Relaxed surfaces of Te2HgTi (P63/mmc)

Miller indices refer to the conventional cell with roughly a = 3.8 Å, c = 17.5 Å. A slab's termination, or an adsorbate's site, needn't be the most stable one. Unless it was free, the lattice is the bulk crystal's, which may come from another functional.

A (0001) slab (2 Hg, 4 Te and 2 Ti atoms), relaxed in RPBE with the first 5 atoms held:
8
Lattice="3.7748 0 0 -1.8874 3.269 0 0 0 30.8775" pbc="T T F"
Te 1.887 1.09 10.428
Ti 0 0 12.164
Te 0 2.179 13.9
Hg 1.887 1.09 16.978
Te 0 2.179 20.055
Hg 0 2.179 4.978
Ti 0 0 21.807
Te 1.887 1.09 23.567

A (0001) slab with O added as an adsorbate (6 Hg, 1 O, 12 Te and 6 Ti atoms), relaxed in RPBE with the first 18 atoms held:
25
Lattice="0 6.5381 0 -5.6621 3.269 0 0 0 30.8775" pbc="T T F"
Hg -3.775 2.179 3.728
Hg 0 2.179 3.728
Hg -1.887 5.448 3.728
Te -1.887 1.09 9.178
Te -3.775 4.359 9.178
Te 0 4.359 9.178
Ti 0 0 10.914
Ti -1.887 3.269 10.914
Ti -3.775 6.538 10.914
Te -3.775 2.179 12.65
Te 0 2.179 12.65
Te -1.887 5.448 12.65
Hg -1.887 1.09 15.728
Hg -3.775 4.359 15.728
Hg 0 4.359 15.728
Te -3.775 2.179 18.805
Te 0 2.179 18.805
Te -1.887 5.448 18.805
Ti -1.917 3.326 20.468
Ti -3.839 6.536 20.468
Ti -5.561 3.211 20.804
O -0.93 0.537 22.069
Te -0.123 4.066 22.405
Te -3.583 4.612 22.405
Te -2.728 1.575 22.527

A (0001) slab with O added as an adsorbate (6 Hg, 1 O, 12 Te and 6 Ti atoms), relaxed in RPBE with the first 18 atoms held:
25
Lattice="0 6.5381 0 -5.6621 3.269 0 0 0 30.8775" pbc="T T F"
Hg -3.775 2.179 3.728
Hg 0 2.179 3.728
Hg -1.887 5.448 3.728
Te -1.887 1.09 9.178
Te -3.775 4.359 9.178
Te 0 4.359 9.178
Ti 0 0 10.914
Ti -1.887 3.269 10.914
Ti -3.775 6.538 10.914
Te -3.775 2.179 12.65
Te 0 2.179 12.65
Te -1.887 5.448 12.65
Hg -1.887 1.09 15.728
Hg -3.775 4.359 15.728
Hg 0 4.359 15.728
Te -3.775 2.179 18.805
Te 0 2.179 18.805
Te -1.887 5.448 18.805
Ti -1.887 3.269 20.472
Ti -3.775 6.538 20.472
Ti 0 0 20.773
Te -2.29 1.322 22.391
Te 0 3.893 22.391
Te -3.372 4.591 22.391
O 0 0 22.517

A (0001) slab with O added as an adsorbate (6 Hg, 1 O, 12 Te and 6 Ti atoms), relaxed in RPBE with the first 18 atoms held:
25
Lattice="0 6.5381 0 -5.6621 3.269 0 0 0 30.8775" pbc="T T F"
Hg -3.775 2.179 3.728
Hg 0 2.179 3.728
Hg -1.887 5.448 3.728
Te -1.887 1.09 9.178
Te -3.775 4.359 9.178
Te 0 4.359 9.178
Ti 0 0 10.914
Ti -1.887 3.269 10.914
Ti -3.775 6.538 10.914
Te -3.775 2.179 12.65
Te 0 2.179 12.65
Te -1.887 5.448 12.65
Hg -1.887 1.09 15.728
Hg -3.775 4.359 15.728
Hg 0 4.359 15.728
Te -3.775 2.179 18.805
Te 0 2.179 18.805
Te -1.887 5.448 18.805
Ti -1.873 3.253 20.471
Ti -3.754 6.534 20.471
Ti -5.626 3.248 20.759
Te -2.167 1.251 22.366
Te -0.014 3.897 22.388
Te -3.382 4.602 22.388
O -5.338 3.082 22.494

A (0001) slab (6 Hg, 12 Te and 6 Ti atoms), relaxed in RPBE with the first 18 atoms held:
24
Lattice="0 6.5381 0 -5.6621 3.269 0 0 0 30.8775" pbc="T T F"
Hg -3.775 2.179 3.728
Hg 0 2.179 3.728
Hg -1.887 5.448 3.728
Te -1.887 1.09 9.178
Te -3.775 4.359 9.178
Te 0 4.359 9.178
Ti 0 0 10.914
Ti -1.887 3.269 10.914
Ti -3.775 6.538 10.914
Te -3.775 2.179 12.65
Te 0 2.179 12.65
Te -1.887 5.448 12.65
Hg -1.887 1.09 15.728
Hg -3.775 4.359 15.728
Hg 0 4.359 15.728
Te -3.775 2.179 18.805
Te 0 2.179 18.805
Te -1.887 5.448 18.805
Ti 0 0 20.554
Ti -1.887 3.269 20.554
Ti -3.775 6.538 20.554
Te -1.888 1.09 22.31
Te -3.775 4.359 22.31
Te 0 4.359 22.31
